Relaxed surfaces of Ga2SiMgAs4 (I-4)

Miller indices refer to the conventional cell with roughly a = 5.7 Å, c = 11.2 Å. A slab's termination, or an adsorbate's site, needn't be the most stable one. Unless it was free, the lattice is the bulk crystal's, which may come from another functional.

A (102) slab (24 As, 12 Ga, 6 Mg and 6 Si atoms), relaxed in r2SCAN+rVV10 with the first 16 atoms held:
48
Lattice="5.6651 0 0 0 16.0809 0 0 0 24.5151" pbc="T T F"
Mg 0 0.029 11.221
As 4.254 2.143 11.192
Si 0 4.049 11.221
As 4.343 6.018 11.187
Ga 0 8.069 11.221
Ga 0 12.089 11.221
As 4.155 14.065 11.18
As 4.244 10.051 11.325
Ga 2.833 2.053 13.231
As 1.323 4.029 13.19
Mg 2.833 6.074 13.231
As 1.421 8.187 13.202
Si 2.833 10.094 13.231
As 1.51 12.063 13.197
Ga 2.833 14.114 13.231
As 1.411 0.015 13.335
As 4.418 10.014 6.84
As 4.055 1.92 6.921
As 3.957 6.341 6.985
As 4 14.047 7.152
Mg 5.256 4.12 7.448
Ga 5.284 0.022 7.687
Si 5.27 8.068 7.702
Ga 5.341 12.091 7.672
Mg 2.956 10.047 9.048
Ga 2.942 2.056 9.086
As 1.545 0 9.179
Ga 2.846 5.994 9.194
As 1.381 8.023 9.203
As 1.477 12.149 9.229
Si 2.817 14.097 9.21
As 1.404 3.994 9.266
Ga 5.645 8.135 15.225
As 4.201 10.113 15.164
As 4.317 14.205 15.178
Si 0.034 0.061 15.292
As 4.316 1.998 15.253
Ga 0.037 4.003 15.288
As 4.311 6.059 15.352
Mg 0.159 12.123 15.451
Si 2.45 6.138 16.673
Ga 2.47 10.12 16.831
Ga 2.459 14.111 16.787
Mg 2.442 1.995 16.989
As 1.314 4.301 17.387
As 1.296 8.047 17.365
As 1.008 15.973 17.412
As 1.507 12.097 17.707

A (100) slab (16 As, 8 Ga, 4 Mg and 4 Si atoms), relaxed in r2SCAN+rVV10:
32
Lattice="5.6651 0 0 0 11.4115 0 0 0 25.6599" pbc="T T F"
As 4.699 2.114 7.21
As 0.724 3.975 7.252
Ga 2.735 3.053 8.51
Si 5.368 5.7 8.689
Mg 3.569 7.657 8.755
Ga 5.377 0.565 8.941
As 1.342 6.992 9.93
As 4.217 10.009 9.917
As 1.701 1.344 9.984
As 4.043 4.348 10.11
Mg 0.01 2.822 11.328
Ga 0.059 8.563 11.32
Si 2.876 11.327 11.417
Ga 2.727 5.75 11.554
As 1.472 9.976 12.703
As 4.149 1.38 12.809
As 4.348 7.086 12.85
As 1.361 4.27 12.957
Ga 0.105 0.045 14.106
Si 5.622 5.621 14.243
Ga 2.774 2.857 14.34
Mg 2.823 8.528 14.332
As 4.455 10.054 15.55
As 1.491 1.287 15.73
As 4.281 4.303 15.743
As 1.131 7.05 15.676
Ga 3.121 6.271 16.719
Mg 4.929 1.951 16.905
Si 3.129 11.405 16.971
Ga 0.098 8.759 17.15
As 3.799 7.82 18.45
As 2.109 9.68 18.407

A (102) slab (48 As, 24 Ga, 12 Mg and 12 Si atoms), relaxed in r2SCAN+rVV10 with the first 48 atoms held:
96
Lattice="5.6651 0 0 0 32.1618 0 0 0 26.3803" pbc="T T F"
As 4.343 2.027 11.042
As 4.155 10.074 11.035
As 4.254 14.232 11.047
As 4.343 18.107 11.042
As 4.155 26.155 11.035
As 4.254 30.313 11.047
Si 0 0.058 11.076
Ga 0 4.078 11.076
Ga 0 8.098 11.076
Mg 0 12.118 11.076
Si 0 16.138 11.076
Ga 0 20.159 11.076
Ga 0 24.179 11.076
Mg 0 28.199 11.076
As 4.244 6.06 11.18
As 4.244 22.14 11.18
As 1.323 0.038 13.045
As 1.323 16.119 13.045
Mg 2.833 2.082 13.086
As 1.421 4.196 13.057
Si 2.833 6.102 13.086
As 1.51 8.071 13.052
Ga 2.833 10.123 13.086
Ga 2.833 14.143 13.086
Mg 2.833 18.163 13.086
As 1.421 20.277 13.057
Si 2.833 22.183 13.086
As 1.51 24.152 13.052
Ga 2.833 26.203 13.086
Ga 2.833 30.224 13.086
As 1.411 12.104 13.19
As 1.411 28.185 13.19
Ga 0 0.086 15.096
Ga 0 4.107 15.096
As 4.155 6.083 15.055
Mg 0 8.127 15.096
As 4.254 10.241 15.067
Si 0 12.147 15.096
As 4.343 14.116 15.062
Ga 0 16.167 15.096
Ga 0 20.187 15.096
As 4.155 22.163 15.055
Mg 0 24.208 15.096
As 4.254 26.322 15.067
Si 0 28.228 15.096
As 4.343 30.197 15.062
As 4.244 2.068 15.2
As 4.244 18.149 15.2
As 4.247 8.554 7.793
As 0.897 8.285 8.824
As 1.522 11.96 8.763
As 1.437 28.152 8.796
As 1.15 20.052 8.902
As 1.099 24.44 8.856
As 1.134 0.055 8.997
As 1.319 4.131 8.977
Mg 2.789 6.371 8.987
As 1.149 16.065 9.015
Si 2.764 9.947 9.134
Mg 2.404 22.223 9.372
Ga 2.448 14.031 9.469
Ga 2.428 30.233 9.521
Ga 2.409 2.111 9.559
Ga 2.391 18.127 9.569
Si 2.355 26.205 9.569
As 1.483 0.172 17.043
As 1.365 28.245 17.033
As 1.48 4.049 17.126
Ga 2.773 10.192 17.087
As 1.319 12.191 17.101
As 1.521 16.2 17.065
Si 2.825 18.204 17.146
As 1.465 20.143 17.123
Ga 2.875 22.139 17.149
Ga 2.81 26.269 17.088
Si 2.862 2.112 17.154
Ga 2.873 6.051 17.15
As 1.467 8.1 17.214
As 1.476 24.189 17.221
Mg 2.99 30.255 17.316
Mg 3.132 14.117 17.362
Ga 5.039 16.279 18.293
Ga 4.914 12.207 18.395
Si 5.282 24.273 18.543
Ga 5.29 0.08 18.65
Si 5.284 8.176 18.553
Ga 5.298 28.255 18.697
Mg 5.274 4.035 18.859
Mg 5.286 20.15 18.874
As 4.081 10.054 19.246
As 4.125 26.179 19.232
As 3.834 1.934 19.277
As 4.139 6.339 19.259
As 3.773 18.089 19.297
As 4.131 22.438 19.262
As 4.336 30.228 19.574

A (121) slab (20 As, 10 Ga, 5 Mg and 5 Si atoms), relaxed in r2SCAN+rVV10 with the first 14 atoms held:
40
Lattice="6.9715 0 0 -0.0664 10.62 0 0 0 26.2817" pbc="T T F"
Mg 1.118 8.339 11.084
As 2.235 2.222 11.345
Si 0 1.511 11.702
As 1.142 6.012 12.107
Ga 5.787 5.303 12.32
As -0.053 9.958 12.654
Ga 4.603 9.095 12.939
As 5.884 3.019 13.175
Mg 3.486 2.266 13.557
As 4.537 6.769 13.818
Si 2.302 6.058 14.175
As 3.443 10.56 14.58
Ga 1.118 9.85 14.793
As 2.315 3.886 15.128
As 3.204 8.271 7.313
As 2.532 0.041 7.587
As 1.579 4.46 8.009
Ga 1.386 6.802 7.955
Ga 0.278 10.479 8.576
Mg 6.188 4.003 8.777
As 6.626 8.202 8.835
Si 4.39 7.684 9.342
As 5.832 1.528 9.583
Ga 3.463 0.699 9.798
As 4.534 5.427 10.135
Ga 2.211 4.541 10.402
As 3.491 9.169 10.865
Ga -0.002 2.982 15.392
As 1.14 7.552 15.591
Mg 5.646 7.042 16.171
As 6.837 0.641 16.321
Si 4.474 10.592 16.711
As 5.815 4.601 16.919
Ga 3.557 3.647 17.328
Ga 2.663 7.358 17.482
As 4.608 8.608 17.994
Mg 1.245 1.412 18.329
As 3.782 1.45 18.357
Si 0.595 3.994 18.351
As 2.383 5.346 18.85

A (110) slab (24 As, 12 Ga, 6 Mg and 6 Si atoms), relaxed in r2SCAN+rVV10:
48
Lattice="8.0116 0 0 0 11.4115 0 0 0 26.463" pbc="T T F"
As 1.927 1.349 6.828
As 6.105 1.485 7.099
Si 0.058 0.395 7.734
Ga 3.974 0.416 7.774
As 4.087 4.444 8.88
Mg 2.016 2.951 9.079
As 7.933 4.43 9.116
Ga 5.977 3.003 9.207
As 7.939 10.001 9.204
Mg 5.982 8.35 9.315
As 3.998 9.981 9.38
Ga 1.931 8.795 9.657
As 5.944 1.372 11.124
Ga 4.037 5.436 11.054
Si 7.992 5.529 11.128
As 1.955 6.904 11.088
As 2.074 1.319 11.184
As 6.061 6.902 11.35
Si 4.052 11.383 11.356
Ga 7.97 11.403 11.375
As 0.064 4.233 13.125
Ga 2.003 2.745 13.195
As 3.933 4.246 13.24
Mg 2.013 8.449 13.181
As 4.079 9.952 13.223
Mg 5.999 2.744 13.282
Ga 6.009 8.451 13.268
As 7.947 9.939 13.338
As 1.95 1.196 15.113
Ga 0.041 5.697 15.088
Si 3.96 5.677 15.107
As 5.937 7.024 15.279
As 2.068 7.078 15.339
Si 0.019 11.235 15.335
As 6.056 1.198 15.375
Ga 3.975 11.142 15.409
Ga 6.08 3.09 16.806
Mg 2.03 2.645 17.148
As 4.013 4.276 17.083
As 0.073 4.296 17.259
Ga 2.034 8.709 17.256
As 0.078 10.136 17.347
Mg 5.995 8.657 17.384
As 3.925 10.149 17.583
Ga 4.037 6.122 18.689
Si 7.954 6.101 18.729
As 1.907 7.191 19.364
As 6.085 7.055 19.635
